Relaxed structures: I4/mcm Ni2B(211) on F-43m ZnS(110)

3 cells of Ni2B(211) on 4 of ZnS(110), with [01-1] along [1-1-2]; the film is strained by +4.8% and −0.5% in the plane and −1.5% along its normal. The learned potential PET-MAD placed the film on the substrate, for up to three pairs of terminations. DFT then relaxed up to 6 Å on each side of the interface, with the rest of the substrate held and the rest of the film rigid, and the same atoms of each slab alone.

The interface (36 B, 72 Ni, 40 S and 40 Zn atoms), relaxed in r2SCAN+rVV10:
188
Lattice="3.7975 5.3705 0 -11.3925 5.3705 0 0 0 43.2" pbc="T T F"
S -7.597 4.121 7.036
S -3.799 4.121 7.036
S -0.002 4.121 7.036
S -7.597 9.491 7.036
Zn -5.699 3.067 7.601
Zn -1.902 3.068 7.601
Zn 1.896 3.068 7.601
Zn -5.699 8.438 7.601
Zn -7.593 5.366 8.976
Zn -3.796 5.366 8.976
Zn 0.002 5.366 8.976
Zn -7.593 10.737 8.976
S -1.898 1.343 9.078
S -9.493 6.714 9.078
S -5.695 6.714 9.078
S -1.898 6.714 9.078
S -7.594 4.047 10.935
S -3.796 4.047 10.935
S 0.001 4.047 10.935
S -7.594 9.418 10.935
Zn -5.695 2.696 10.984
Zn -1.898 2.696 10.984
Zn 1.9 2.696 10.984
Zn -5.695 8.066 10.984
Zn 0 0 12.855
S -1.899 1.343 12.855
Zn -7.595 5.37 12.855
Zn -3.797 5.37 12.855
Zn 0 5.371 12.855
S -9.494 6.713 12.855
S -5.696 6.713 12.855
S -1.899 6.713 12.855
Zn -5.696 2.685 14.754
Zn -1.899 2.685 14.754
Zn 1.899 2.685 14.754
S -7.595 4.028 14.754
S -3.797 4.028 14.754
S 0 4.028 14.754
Zn -5.696 8.056 14.754
S -7.595 9.398 14.754
Zn 0 0 16.652
S -1.899 1.343 16.652
Zn -7.595 5.37 16.652
Zn -3.797 5.37 16.652
Zn 0 5.371 16.652
S -9.494 6.713 16.652
S -5.696 6.713 16.652
S -1.899 6.713 16.652
Zn -5.696 2.685 18.551
Zn -1.899 2.685 18.551
Zn 1.899 2.685 18.551
S -7.595 4.028 18.551
S -3.797 4.028 18.551
S 0 4.028 18.551
Zn -5.696 8.056 18.551
S -7.595 9.398 18.551
S -1.838 1.333 20.431
Zn -3.825 5.415 20.426
Zn 0.043 5.414 20.411
S -9.478 6.737 20.436
S -1.886 6.689 20.439
Zn -11.328 5.348 20.462
Zn -7.624 5.346 20.474
S -5.736 6.697 20.455
Zn -1.835 2.734 22.24
Zn -5.676 2.706 22.275
Zn 1.956 2.767 22.31
S -7.627 3.889 22.288
S -3.769 4 22.29
S 0.05 4.124 22.33
Zn -5.743 7.95 22.433
S -7.555 9.447 22.388
S -9.316 6.628 24.002
Zn 0.091 0.164 24.231
S -5.826 6.492 24.245
Zn -7.62 4.952 24.336
S -1.615 1.867 24.385
S -1.992 6.95 24.413
Zn -3.496 4.453 24.495
Zn -0.041 4.886 24.485
B -0.861 7.179 25.877
Ni -1.371 3.414 25.963
Ni -5.16 5.304 26.026
B -4.778 8.915 26.017
B 2.873 5.019 26.116
Ni 1.059 6.359 26.11
Ni -8.987 7.075 26.099
Ni -2.863 8.246 26.11
Ni -6.309 7.539 26.184
Ni 1.218 3.916 26.317
Ni -2.633 5.784 26.28
Ni -6.545 9.925 26.317
Ni 0.013 1.495 26.693
Ni -3.724 3.38 26.661
Ni -7.566 5.152 26.733
B -0.519 5.083 26.805
B -4.345 6.973 26.846
B -8.133 8.721 26.815
B -0.263 3.3 27.741
B -4.056 5.142 27.74
B -7.828 6.928 27.749
Ni -0.815 6.856 27.858
Ni -4.623 8.656 27.977
Ni 2.96 5.084 28.051
Ni -1.997 2.077 28.192
Ni -5.769 3.89 28.172
Ni -1.996 4.475 28.178
Ni -9.558 5.677 28.246
Ni -5.812 6.293 28.23
Ni 1.776 2.679 28.257
Ni -6.929 8.629 28.544
Ni 0.646 5.073 28.552
Ni -3.13 6.868 28.551
B 0.058 1.47 28.727
B -3.723 3.231 28.716
B -7.514 5.049 28.757
B 0.37 6.826 29.652
B -3.385 8.618 29.671
B -7.188 10.396 29.696
Ni -0.219 3.23 29.82
Ni -4 5.013 29.808
Ni -7.808 6.806 29.841
Ni -5.178 2.619 30.104
Ni -8.983 4.397 30.146
Ni -1.364 5.618 30.148
Ni -1.425 0.839 30.15
Ni 2.45 3.831 30.173
Ni -5.144 7.402 30.172
Ni -2.535 3.212 30.452
Ni -6.315 5.001 30.463
Ni -10.132 6.797 30.465
B 0.69 4.982 30.633
B -3.108 6.772 30.633
B -6.905 8.562 30.633
B 0.987 3.178 31.583
B -2.811 4.968 31.583
B -6.608 6.759 31.583
Ni 0.404 6.738 31.749
Ni -3.393 8.528 31.749
Ni -7.191 10.318 31.749
Ni -0.766 4.332 32.05
Ni -4.563 6.123 32.05
Ni -8.361 7.913 32.05
Ni -0.725 1.957 32.064
Ni -4.523 3.747 32.064
Ni -8.32 5.537 32.064
Ni 1.891 4.945 32.379
Ni -1.906 6.736 32.379
Ni -5.704 8.526 32.379
B -2.517 3.136 32.535
B -6.314 4.927 32.535
B -10.112 6.717 32.535
B -2.197 1.321 33.515
B -5.995 3.111 33.515
B -9.792 4.901 33.515
Ni 1.056 3.108 33.664
Ni -2.742 4.898 33.664
Ni -6.539 6.688 33.664
Ni -0.148 0.707 34.003
Ni -3.945 2.497 34.003
Ni -7.743 4.287 34.003
Ni -0.087 5.478 33.965
Ni -3.884 7.269 33.965
Ni -7.682 9.059 33.965
Ni -1.291 3.069 34.2
Ni -5.089 4.859 34.2
Ni -8.886 6.649 34.2
B 1.883 4.908 34.448
B -1.914 6.698 34.448
B -5.712 8.488 34.448
Ni -2.17 1.28 35.593
Ni -5.967 3.07 35.593
B -1.563 4.678 35.628
Ni -9.765 4.86 35.593
B -5.361 6.468 35.628
B -9.158 8.258 35.628
Ni 0.456 4.196 35.907
Ni -3.342 5.986 35.907
Ni -7.139 7.776 35.907
Ni 0.604 1.79 35.966
Ni -3.194 3.58 35.966
Ni -6.991 5.37 35.966
Ni 2.979 4.67 36.058
Ni -0.819 6.46 36.058
Ni -4.616 8.251 36.058
B -1.148 2.942 36.175
B -4.945 4.732 36.175
B -8.743 6.522 36.175

The strained slab of I4/mcm Ni2B(211) alone (36 B and 72 Ni atoms), relaxed in r2SCAN+rVV10:
108
Lattice="3.7975 5.3705 0 -11.3925 5.3705 0 0 0 24" pbc="T T F"
B 2.879 5.222 6.942
B -0.919 7.013 6.942
B -4.716 8.803 6.942
Ni -1.267 3.512 7.055
Ni -5.065 5.302 7.055
Ni 1.134 6.392 7.149
Ni -8.862 7.092 7.055
Ni -2.664 8.182 7.15
Ni -6.461 9.973 7.15
Ni 1.252 3.977 7.197
Ni -2.546 5.767 7.197
Ni -6.344 7.558 7.197
Ni 0.076 1.528 7.527
Ni -3.722 3.318 7.527
Ni -7.519 5.108 7.527
B -0.513 5.292 7.464
B -4.31 7.082 7.465
B -8.108 8.873 7.464
B -0.19 3.281 8.672
B -3.987 5.071 8.672
B -7.784 6.861 8.672
Ni 3 5.113 8.905
Ni -0.797 6.903 8.905
Ni -4.595 8.693 8.905
Ni -1.944 2.1 9.101
Ni 1.784 2.7 9.137
Ni -5.742 3.89 9.101
Ni -2.013 4.49 9.137
Ni -9.539 5.68 9.102
Ni -5.811 6.28 9.137
Ni 0.648 5.068 9.419
Ni -3.15 6.858 9.419
Ni -6.947 8.648 9.419
B 0.097 1.493 9.6
B -3.7 3.283 9.6
B -7.498 5.073 9.6
B 0.422 6.821 10.58
B -3.375 8.612 10.58
B -7.173 10.402 10.58
Ni -0.2 3.244 10.732
Ni -3.997 5.034 10.732
Ni -7.795 6.824 10.732
Ni -1.381 0.842 11.043
Ni -5.178 2.632 11.042
Ni -8.976 4.422 11.043
Ni 2.471 3.839 11.059
Ni -1.327 5.629 11.06
Ni -5.124 7.419 11.06
Ni -2.514 3.223 11.354
Ni -6.311 5.013 11.354
Ni -10.109 6.804 11.354
B 0.716 4.996 11.529
B -3.081 6.786 11.529
B -6.879 8.577 11.529
B 1.014 3.193 12.479
B -2.784 4.983 12.479
B -6.581 6.773 12.479
Ni 0.431 6.753 12.645
Ni -3.366 8.543 12.645
Ni -7.164 10.333 12.645
Ni -0.739 4.347 12.946
Ni -4.537 6.137 12.946
Ni -8.334 7.927 12.946
Ni -0.698 1.972 12.96
Ni -4.496 3.762 12.96
Ni -8.293 5.552 12.96
Ni 1.918 4.96 13.274
Ni -1.88 6.75 13.274
Ni -5.677 8.54 13.274
B -2.49 3.151 13.431
B -6.287 4.941 13.431
B -10.085 6.731 13.431
B -2.17 1.335 14.411
B -5.968 3.125 14.411
B -9.765 4.915 14.411
Ni 1.083 3.122 14.56
Ni -2.715 4.912 14.56
Ni -6.512 6.702 14.56
Ni -0.121 0.722 14.899
Ni -3.919 2.512 14.899
Ni -7.716 4.302 14.899
Ni -0.06 5.493 14.861
Ni -3.858 7.283 14.861
Ni -7.655 9.073 14.861
Ni -1.264 3.084 15.096
Ni -5.062 4.874 15.096
Ni -8.859 6.664 15.096
B 1.91 4.922 15.343
B -1.887 6.713 15.343
B -5.685 8.503 15.343
Ni -2.143 1.294 16.489
Ni -5.94 3.085 16.489
B -1.536 4.693 16.524
Ni -9.738 4.875 16.489
B -5.334 6.483 16.524
B -9.131 8.273 16.524
Ni 0.483 4.21 16.803
Ni -3.315 6.001 16.803
Ni -7.112 7.791 16.803
Ni 0.63 1.804 16.862
Ni -3.167 3.594 16.862
Ni -6.965 5.385 16.862
Ni 3.006 4.685 16.954
Ni -0.792 6.475 16.954
Ni -4.589 8.265 16.954
B -1.121 2.956 17.07
B -4.918 4.746 17.07
B -8.716 6.537 17.07
